Ba2ZnCdO2S2 (Cm)

This crystal was derived from BaCdOS (P63mc; itself a constructed crystal) by replacing 50% of the Cd by Zn in an ordered pattern.

We optimised the atoms and lattice with plane-wave PBEsol in Quantum ESPRESSO, keeping the symmetry. We then ran G0W0@PBEsol (VASP) on the result. For comparison we relaxed it with the machine-learned potential SevenNet-0+D3(BJ).

Computing times, on virtual CPUs of a shared Intel Xeon server
Method | k-points | One run
PBEsol (Quantum ESPRESSO) | 6×6×6 | 8.1 min on 16 CPUs
r2SCAN (VASP) | 6×6×6 | not given
MS1 (VASP) | 6×6×6 | not given
HSE06 (VASP) | 4×4×4 | not given
G0W0@PBEsol (VASP) | 3×3×3 | not given
SevenNet-0+D3(BJ) | n/a | under 1 s on 1 CPU
One run is the wall time to compute the 16-atom cell from scratch, at fixed geometry with those k-points, plus any analysis of its bands, orbitals and charges, which differs between methods.

The G0W0@PBEsol gap is rough, as its basis and k-mesh aren't fully converged. The formation energy's elemental references include the S8 molecule.

Property | Method and value
Band gap (eV) | PBEsol gives 2.03, G0W0@PBEsol gives 3.17
Formation energy (eV/atom) | PBEsol gives −1.753, SevenNet-0+D3(BJ) gives −1.798
Volume per atom (Å³) | PBEsol gives 22.12, SevenNet-0+D3(BJ) gives 22.82
Bulk modulus (GPa) | SevenNet-0+D3(BJ) gives 56

In PBEsol the gap is direct in this ordered cell; the valence edge is mainly S p and O p.

At 0 K, SevenNet-0+D3(BJ) finds no imaginary vibration in a supercell of 32 atoms.

data_Ba2ZnCdO2S2
_symmetry_space_group_name_H-M 'Cm'
_symmetry_Int_Tables_number 8
_cell_length_a 25.17
_cell_length_b 4.113
_cell_length_c 7.127
_cell_angle_alpha 90
_cell_angle_beta 106.35
_cell_angle_gamma 90
loop_
_atom_site_label
_atom_site_fract_x
_atom_site_fract_y
_atom_site_fract_z
O1 0.0367 0 0.0343
O2 0.5317 0 0.5346
O3 0.2881 0 0.2847
O4 0.7797 0 0.7827
S1 0.1527 0 0.4665
S2 0.6489 0 0.9993
S3 0.899 0 0.551
S4 0.4026 0 0.0848
Zn1 0.1149 0 0.1167
Cd1 0.6196 0 0.6201
Zn2 0.3663 0 0.3634
Cd2 0.8678 0 0.868
Ba1 0.0007 0 0.3336
Ba2 0.5002 0 0.8349
Ba3 0.7529 0 0.4162
Ba4 0.2475 0 0.9186